Relaxed surfaces of KWO3 (P63/mmc)

Miller indices refer to the conventional cell with roughly a = 5.7 Å, c = 9.5 Å. A slab's termination, or an adsorbate's site, needn't be the most stable one. Unless it was free, the lattice is the bulk crystal's, which may come from another functional.

A (10-10) slab (12 K, 36 O and 12 W atoms), relaxed in r2SCAN with the first 24 atoms held:
60
Lattice="5.7464 0 0 0 9.4105 0 0 0 30.4897" pbc="T T F"
O 0 0 12.757
K 2.873 0 12.757
O 0 4.705 12.757
K 2.873 4.705 12.757
O 1.282 7.058 13.675
O 4.464 7.058 13.675
K 0 2.353 14.415
W 0 5.732 14.415
W 0 8.384 14.415
O 2.873 2.353 14.594
O 1.437 0 15.245
O 4.31 0 15.245
O 1.437 4.705 15.245
O 4.31 4.705 15.245
O 0 7.058 15.896
W 2.873 1.027 16.074
W 2.873 3.679 16.074
K 2.873 7.058 16.074
O 1.591 2.353 16.815
O 4.155 2.353 16.815
K 0 0 17.733
O 2.873 0 17.733
K 0 4.705 17.733
O 2.873 4.705 17.733
O 2.873 4.483 7.775
K 0 4.922 7.786
O 1.657 6.944 8.865
O 4.089 6.944 8.865
W 2.873 5.436 9.238
O 0 2.351 9.538
K 2.873 2.226 9.558
W 2.873 8.175 9.826
O 1.471 9.362 10.233
O 4.275 9.362 10.233
O 1.474 4.626 10.262
O 4.272 4.626 10.262
W 0 1.076 11.08
W 0 3.578 11.129
K 0 6.996 11.173
O 2.873 7.113 11.227
O 1.332 2.305 11.874
O 4.415 2.305 11.874
O 1.541 7.01 18.615
O 4.205 7.01 18.615
K 2.873 2.29 19.317
O 0 2.408 19.263
W 2.873 5.782 19.409
W 2.873 8.283 19.361
O 1.399 9.331 20.228
O 4.348 9.331 20.228
O 1.402 4.656 20.256
O 4.344 4.656 20.256
W 0 3.47 20.664
K 0 6.931 20.932
O 2.873 7.057 20.952
W 0 0.731 21.251
O 1.216 2.238 21.624
O 4.53 2.238 21.624
K 2.873 0.217 22.704
O 0 9.189 22.715

A (10-10) slab (12 K, 36 O and 12 W atoms), relaxed in r2SCAN with the first 20 atoms held:
60
Lattice="5.7464 0 0 0 9.4105 0 0 0 29.5711" pbc="T T F"
O 0 0 12.757
K 2.873 0 12.757
O 0 4.705 12.757
K 2.873 4.705 12.757
O 1.282 7.058 13.675
O 4.464 7.058 13.675
K 0 2.353 14.415
W 0 5.732 14.415
W 0 8.384 14.415
O 2.873 2.353 14.594
O 1.437 0 15.245
O 4.31 0 15.245
O 1.437 4.705 15.245
O 4.31 4.705 15.245
O 0 7.058 15.896
W 2.873 1.027 16.074
W 2.873 3.679 16.074
K 2.873 7.058 16.074
O 1.591 2.353 16.815
O 4.155 2.353 16.815
K 0 5.013 7.818
K 0 9.102 7.818
O 2.873 0.009 7.931
O 2.873 4.696 7.931
O 1.609 7.058 8.731
O 4.138 7.058 8.731
K 2.873 2.353 9.431
W 2.873 5.662 9.433
W 2.873 8.454 9.433
O 0 2.353 9.537
O 1.442 0.004 10.294
O 4.305 0.004 10.294
O 1.442 4.701 10.294
O 4.305 4.701 10.294
O 2.873 7.058 10.893
W 0 1.105 11.122
W 0 3.6 11.122
K 0 7.058 11.131
O 1.34 2.353 11.887
O 4.407 2.353 11.887
O 2.873 4.73 17.733
K 0 4.926 17.655
K 0 9.189 17.655
O 2.873 9.386 17.733
O 1.527 7.058 18.626
O 4.219 7.058 18.626
O 0 2.353 19.212
K 2.873 2.353 19.322
W 2.873 5.82 19.407
W 2.873 8.296 19.407
O 1.415 4.728 20.211
O 4.332 4.728 20.211
O 1.415 9.388 20.211
O 4.332 9.388 20.211
W 0 1.154 20.719
W 0 3.552 20.719
K 0 7.058 21.028
O 2.873 7.058 20.957
O 1.265 2.353 21.65
O 4.481 2.353 21.65

A (10-11) slab (12 K, 36 O and 12 W atoms), relaxed in r2SCAN with the first 20 atoms held:
60
Lattice="5.7464 0 0 2.8732 10.6454 0 0 0 28.0592" pbc="T T F"
W 5.746 4.309 12.179
O 5.746 2.445 12.868
K 2.873 2.362 13.026
O 1.437 4.829 13.392
O 4.31 4.829 13.392
K 2.873 10.152 13.392
O 5.746 10.152 13.392
K 5.746 7.297 13.759
O 2.873 7.213 13.917
W 2.873 5.349 14.606
O 1.591 1.157 15.304
O 4.155 1.157 15.304
W 5.746 10.284 15.339
O 2.873 3.666 15.592
K 5.746 3.666 15.592
O 4.31 8.989 15.592
O 7.183 8.989 15.592
W 2.873 7.693 15.845
O 4.155 6.175 15.88
O 7.337 6.175 15.88
O 2.873 4.668 7.63
W 2.873 6.322 8.209
K 5.746 4.429 8.631
O 4.39 7.033 8.879
O 7.103 7.033 8.879
O 5.746 1.76 9.101
K 2.873 2.181 9.068
K 2.873 9.645 9.201
O 5.746 9.578 9.454
W 5.746 7.754 10.285
W 5.746 1.863 10.902
O 1.253 3.452 10.901
O 4.493 3.452 10.901
O 1.426 0.633 11.216
O 4.32 0.633 11.216
O 5.746 6.004 11.203
W 5.746 9.955 11.426
K 2.873 6.202 11.473
O 4.375 8.452 11.457
O 7.117 8.452 11.457
W 2.873 1.958 16.562
K 5.747 0.046 17.324
O 2.873 0.147 17.348
O 1.392 2.524 17.8
O 4.355 2.524 17.8
K 5.747 8.136 17.828
O 2.873 7.794 17.913
K 2.873 4.946 18.128
O 5.746 5.541 18.192
W 5.747 2.741 19.103
W 2.873 8.057 19.732
W 5.746 5.53 19.929
O 4.206 9.164 19.945
O 7.288 9.164 19.945
O 5.747 1.254 19.975
O 1.188 3.956 20.046
O 4.559 3.956 20.046
K 2.873 0.647 20.147
O 4.272 6.583 20.31
O 7.221 6.583 20.31

A (11-20) slab (16 K, 48 O and 16 W atoms), relaxed in r2SCAN with the first 32 atoms held:
80
Lattice="9.4105 0 0 0 9.9531 0 0 0 27.0529" pbc="T T F"
K 0 0 12.09
K 4.705 0 12.09
O 2.353 1.837 12.09
W 1.027 3.318 12.09
W 3.679 3.318 12.09
K 7.058 3.318 12.09
O 0 4.977 12.09
O 4.705 4.977 12.09
K 2.353 6.635 12.09
W 5.732 6.635 12.09
W 8.384 6.635 12.09
O 7.058 8.116 12.09
O 2.353 4.058 13.372
O 7.058 5.895 13.372
O 0 2.488 13.526
O 4.705 2.488 13.526
O 0 7.465 13.526
O 4.705 7.465 13.526
O 7.058 0.919 13.681
O 2.353 9.035 13.681
O 0 0 14.963
O 4.705 0 14.963
K 2.353 1.659 14.963
W 5.732 1.659 14.963
W 8.384 1.659 14.963
O 7.058 3.139 14.963
K 0 4.977 14.963
K 4.705 4.977 14.963
O 2.353 6.814 14.963
W 1.027 8.294 14.963
W 3.679 8.294 14.963
K 7.058 8.294 14.963
O 4.48 2.673 7.776
O 9.186 7.28 7.776
O 6.947 0.872 8.121
O 2.241 9.082 8.121
W 5.45 1.852 8.945
W 0.745 8.101 8.945
O 4.561 0.109 9.237
K 8.967 4.909 9.222
K 4.262 5.044 9.222
O 9.266 9.844 9.237
K 2.208 1.663 9.271
O 7.018 3 9.272
O 2.313 6.953 9.272
K 6.913 8.29 9.271
W 8.16 1.399 9.543
W 3.455 8.554 9.543
O 9.36 2.44 10.578
O 4.661 2.524 10.597
O 9.367 7.429 10.597
O 4.655 7.513 10.578
O 2.311 4.041 10.745
O 7.016 5.913 10.745
O 7.051 0.788 10.777
O 2.346 9.165 10.777
O 7.016 0.936 16.308
O 2.346 4.189 16.276
O 7.051 5.765 16.276
O 2.311 9.017 16.308
O 4.655 2.536 16.475
O 9.367 2.453 16.456
O 9.36 7.417 16.475
O 4.661 7.5 16.456
W 3.455 3.577 17.509
W 8.16 6.376 17.509
K 4.262 0.068 17.831
O 2.313 1.976 17.781
K 6.913 3.313 17.782
O 9.266 4.867 17.816
O 4.561 5.086 17.816
K 2.208 6.64 17.782
O 7.018 7.977 17.781
K 8.967 9.886 17.831
W 0.745 3.125 18.107
W 5.45 6.828 18.107
O 2.241 4.105 18.932
O 6.947 5.848 18.932
O 9.186 2.304 19.277
O 4.48 7.649 19.277

A (11-21) slab (16 K, 48 O and 16 W atoms), relaxed in r2SCAN with the first 30 atoms held:
80
Lattice="9.9531 0 0 4.9766 9.8393 0 0 0 26.4043" pbc="T T F"
O 2.488 2.403 11.215
O 7.465 2.403 11.215
O 4.977 7.322 11.215
K 9.953 7.322 11.215
W 6.635 8.304 11.515
O 4.058 4.698 11.754
O 8.116 9.572 11.902
K 13.271 9.572 11.902
O 9.035 4.608 12.05
W 1.659 1.001 12.289
K 4.977 1.983 12.589
O 9.953 1.983 12.589
O 7.465 6.903 12.589
O 12.441 6.903 12.589
W 8.294 2.965 12.889
O 5.895 9.198 13.128
O 6.814 4.233 13.276
K 11.612 4.233 13.276
O 10.872 9.108 13.424
W 8.294 5.501 13.663
O 2.488 1.564 13.963
O 7.465 1.564 13.963
K 4.977 6.483 13.963
O 9.953 6.483 13.963
W 11.612 7.465 14.263
O 9.035 3.859 14.502
K 8.294 8.733 14.65
O 13.093 8.733 14.65
O 4.058 3.769 14.798
W 6.635 0.162 15.037
O 7.229 7.958 7.019
K 11.618 5.576 7.794
O 8.876 5.566 7.852
O 5.877 0.825 8.069
W 8.306 7.192 8.174
O 7.484 3.264 8.546
K 4.967 8.542 8.532
O 2.447 3.155 8.569
O 9.913 8.093 8.556
K 3.285 0.618 9.111
W 11.445 9.151 9.09
O 8.028 0.536 9.268
O 4.063 5.391 9.299
W 6.733 2.016 9.448
O 12.504 7.706 9.688
K 9.927 3.07 9.823
O 4.977 2.757 9.897
O 7.517 7.556 9.852
W 3.295 3.725 10.03
O 11.81 5.055 10.473
O 5.825 0.038 10.593
O 0.958 0.093 10.586
K 6.543 5.038 10.639
W 3.366 6.292 10.966
K 9.94 0.92 14.999
O 7.426 6.133 15.308
O 12.472 6.06 15.335
O 4.973 1.179 15.391
W 3.374 2.248 15.57
O 10.904 8.4 15.953
O 1.931 3.511 16.067
K 6.643 3.48 16.131
O 5.758 8.489 16.079
W 3.298 4.821 16.641
O 4.954 5.792 16.656
O 7.606 0.793 16.764
O 2.47 0.873 16.821
K 9.902 5.12 16.971
W 6.719 6.711 17.08
O 4.095 3.177 17.227
O 7.975 8.086 17.232
K 13.211 7.917 17.441
W 6.305 9.445 17.601
K 4.833 0.045 18.025
W 8.889 1.302 17.996
O 7.423 5.425 17.988
O 12.439 5.478 18.029
O 8.933 3.005 18.175
O 5.847 7.759 18.48
O 0.333 0.472 18.961
